Relaxed structures from a DFT study of these cases:
- the reaction triazole* → triazole at a full inhibitor layer of 1,2,4-triazole (bound by triazole + OH* → C2H2N3* + H2O; 2.7 per nm²) on amorphous Al2O3 with 7.2 OH per nm²
- the reaction C2H2N3* + H* → triazole at a full inhibitor layer of 1,2,4-triazole (bound by triazole + OH* → C2H2N3* + H2O; 2.7 per nm²) on amorphous Al2O3 with 7.2 OH per nm²

They can include metastable forms and reference structures, such as a clean host or a free molecule. Learned potentials proposed many of the starting structures, and made any amorphous part.

A slab (Al36C4H14N6O58), relaxed in r2SCAN+rVV10 with the first 52 atoms held:
118
Lattice="10.3634 0 0 -0.0736 10.699 0 0 0 30" pbc="T T F"
H 0.559 4.656 6
H 9.607 0.713 6.199
H 5.632 10.403 6.731
O 0.467 5.129 6.829
O 9.748 10.666 6.761
H 9.216 6.821 7.071
O 5.081 10.394 7.52
H 5.85 3.325 7.611
H 1.074 0.032 7.696
O 8.667 6.339 7.703
O 9.895 2.857 7.856
O 7.309 9.059 7.923
O 7.394 1.112 8.008
O 5.21 2.731 8.013
O 2.407 3.369 8.13
Al 9.449 4.684 8.081
Al 1.776 5.05 8.104
O 2.843 6.349 8.106
Al 8.641 10.293 8.097
O 1.708 0.529 8.281
Al 1.059 2.227 8.485
Al 5.694 1.061 8.626
O 7.882 4.029 8.639
O 9.609 8.793 8.656
Al 8.473 2.212 8.85
Al 5.698 9.097 8.78
Al 8.071 7.672 8.858
O 3.776 9.044 9.201
Al 3.864 3.176 9.336
O 0.419 4.942 9.326
O 9.387 0.712 9.424
Al 3.141 7.388 9.432
O 4.031 1.361 9.509
O 6.329 7.542 9.528
Al 2.936 10.63 9.5
O 5.972 10.427 9.972
Al 6.879 4.149 10.114
O 0.801 2.328 10.245
O 5.134 4.168 10.174
Al 10.305 8.272 10.16
O 1.593 7.613 10.329
O 9.011 7.104 10.36
O 7.605 2.534 10.503
O 2.728 4.054 10.619
Al 0.226 0.58 10.739
O 4.096 6.629 10.674
Al 0.954 4.024 10.781
O 1.936 10.629 10.955
O 7.274 5.504 11.122
Al 5.875 6.843 11.183
O 9.971 9.604 11.252
Al 4.009 4.947 11.604
Al 8.887 5.946 11.683
Al 5.891 10.113 11.65
Al 8.053 1.707 12.043
O 10.109 4.635 11.964
Al 1.994 7.312 12.114
O 6.329 8.399 12.134
O 9.783 1.33 12.167
O 7.165 0.307 12.443
O 2.495 5.684 12.59
O 5.232 5.945 12.613
O 4.427 10.558 12.579
O 4.557 3.499 12.723
Al 2.549 10.441 12.705
O 0.301 7.563 12.76
Al 10.061 9.242 12.919
O 2.759 8.58 13.085
O 2.299 1.5 13.297
O 7.587 2.761 13.436
O 8.7 6.097 13.462
O 0.886 10.297 13.551
Al 0.426 1.296 13.682
Al 5.943 3.276 13.844
Al 7.019 8.516 13.768
Al 3.471 2.637 13.861
Al 9.939 4.554 13.85
O 8.76 8.849 14.051
Al 5.152 0.153 14.236
O 0.044 2.921 14.208
Al 5.139 6.134 14.316
Al 2.383 5.384 14.357
Al 10.043 7.152 14.515
O 5.022 1.871 14.552
O 0.696 5.676 14.609
O 6.505 7.161 14.74
O 6.491 9.907 14.746
O 9.266 0.861 14.82
Al 8.726 2.582 14.95
O 2.94 3.886 14.88
O 6.107 4.728 14.864
O 3.541 6.675 14.885
Al 7.683 5.741 15.001
Al 2.839 8.379 14.956
O 3.645 10.072 15.019
O 8.712 4.328 15.209
O 0.997 8.207 15.281
Al 8.148 10.311 15.473
O 8.889 6.805 15.898
H 3.563 10.294 16.025
H 0.709 8.638 16.098
H 8.686 7.647 16.378
N 7.611 2.193 16.481
N 7.352 0.874 16.71
O 8.797 9.233 16.705
N 3.126 8.451 16.913
C 6.905 2.863 17.399
H 6.919 3.938 17.465
N 3.329 9.693 17.454
H 8.743 9.521 17.617
C 6.507 0.844 17.736
H 2.897 6.54 17.813
C 3.056 7.6 17.944
H 6.038 10.619 18.131
N 6.206 2.063 18.201
C 3.371 9.492 18.765
N 3.206 8.204 19.122
H 3.524 10.3 19.465

A slab (Al36C4H14N6O58), relaxed in r2SCAN+rVV10 with the first 52 atoms held:
118
Lattice="10.3634 0 0 -0.0736 10.699 0 0 0 30" pbc="T T F"
H 0.559 4.656 6
H 9.607 0.713 6.199
H 5.632 10.403 6.731
O 0.467 5.129 6.829
O 9.748 10.666 6.761
H 9.216 6.821 7.071
O 5.081 10.394 7.52
H 5.85 3.325 7.611
H 1.074 0.032 7.696
O 8.667 6.339 7.703
O 9.895 2.857 7.856
O 7.309 9.059 7.923
O 7.394 1.112 8.008
O 5.21 2.731 8.013
O 2.407 3.369 8.13
Al 9.449 4.684 8.081
Al 1.776 5.05 8.104
O 2.843 6.349 8.106
Al 8.641 10.293 8.097
O 1.708 0.529 8.281
Al 1.059 2.227 8.485
Al 5.694 1.061 8.626
O 7.882 4.029 8.639
O 9.609 8.793 8.656
Al 8.473 2.212 8.85
Al 5.698 9.097 8.78
Al 8.071 7.672 8.858
O 3.776 9.044 9.201
Al 3.864 3.176 9.336
O 0.419 4.942 9.326
O 9.387 0.712 9.424
Al 3.141 7.388 9.432
O 4.031 1.361 9.509
O 6.329 7.542 9.528
Al 2.936 10.63 9.5
O 5.972 10.427 9.972
Al 6.879 4.149 10.114
O 0.801 2.328 10.245
O 5.134 4.168 10.174
Al 10.305 8.272 10.16
O 1.593 7.613 10.329
O 9.011 7.104 10.36
O 7.605 2.534 10.503
O 2.728 4.054 10.619
Al 0.226 0.58 10.739
O 4.096 6.629 10.674
Al 0.954 4.024 10.781
O 1.936 10.629 10.955
O 7.274 5.504 11.122
Al 5.875 6.843 11.183
O 9.971 9.604 11.252
Al 4.009 4.947 11.604
Al 8.879 5.929 11.7
Al 5.974 10.187 11.661
O 10.04 4.531 11.947
Al 8.085 1.829 12.06
Al 1.907 7.252 12.08
O 6.359 8.434 12.131
O 9.819 1.388 12.175
O 7.202 0.432 12.497
O 4.478 10.583 12.498
O 2.419 5.632 12.558
O 5.223 5.98 12.619
O 4.589 3.577 12.761
O 0.166 7.503 12.782
Al 2.646 10.364 12.8
O 2.646 8.517 12.991
Al 10.016 9.248 12.956
O 2.396 1.553 13.162
O 7.727 3.144 13.193
Al 0.662 1.397 13.46
O 8.624 5.924 13.515
O 0.806 10.363 13.618
Al 3.565 2.643 13.837
Al 6.073 3.306 13.797
Al 9.572 4.246 13.774
Al 6.917 8.521 13.797
O 8.622 9.079 14.062
Al 4.999 0.135 14.245
Al 2.29 5.323 14.312
Al 5.109 6.12 14.322
O 0.007 2.699 14.394
O 5.094 1.887 14.499
O 0.557 5.338 14.524
Al 10.097 6.891 14.514
O 3.398 10.111 14.697
O 3.478 6.607 14.823
O 6.485 7.141 14.771
O 6.313 9.889 14.797
O 2.817 3.786 14.894
O 6.068 4.714 14.903
Al 2.788 8.422 14.883
Al 7.638 5.681 15.089
O 1.007 7.965 15.248
O 8.615 4.19 15.431
Al 7.968 10.214 15.453
O 8.455 1.121 15.766
Al 9.25 2.608 15.769
O 8.89 6.785 15.873
H 1.862 3.382 16.095
H 8.639 7.633 16.336
H 1.031 7.913 16.261
N 3.074 8.423 16.816
O 8.243 9.128 16.783
N 1.414 3.164 17.047
N 0.141 2.728 17.229
H 5.064 8.984 17.287
N 2.032 7.997 17.592
C 4.099 8.649 17.641
H 8.479 9.432 17.659
C 1.994 3.218 18.242
H 3.017 3.534 18.37
C 0.043 2.547 18.548
C 2.513 8.007 18.83
N 3.798 8.4 18.917
H 9.494 2.197 19.007
N 1.163 2.84 19.211
H 1.912 7.726 19.681

A molecule (C2H3N3), relaxed in r2SCAN+rVV10:
8
C2H3N3
H -0.452 0.099 1.666
C 0.321 1.032 -0.087
N -0.189 0.041 0.697
C -0.264 -1.044 -0.122
N 0.167 -0.742 -1.317
N 0.542 0.586 -1.295
H 0.507 2.033 0.263
H -0.632 -2.006 0.195
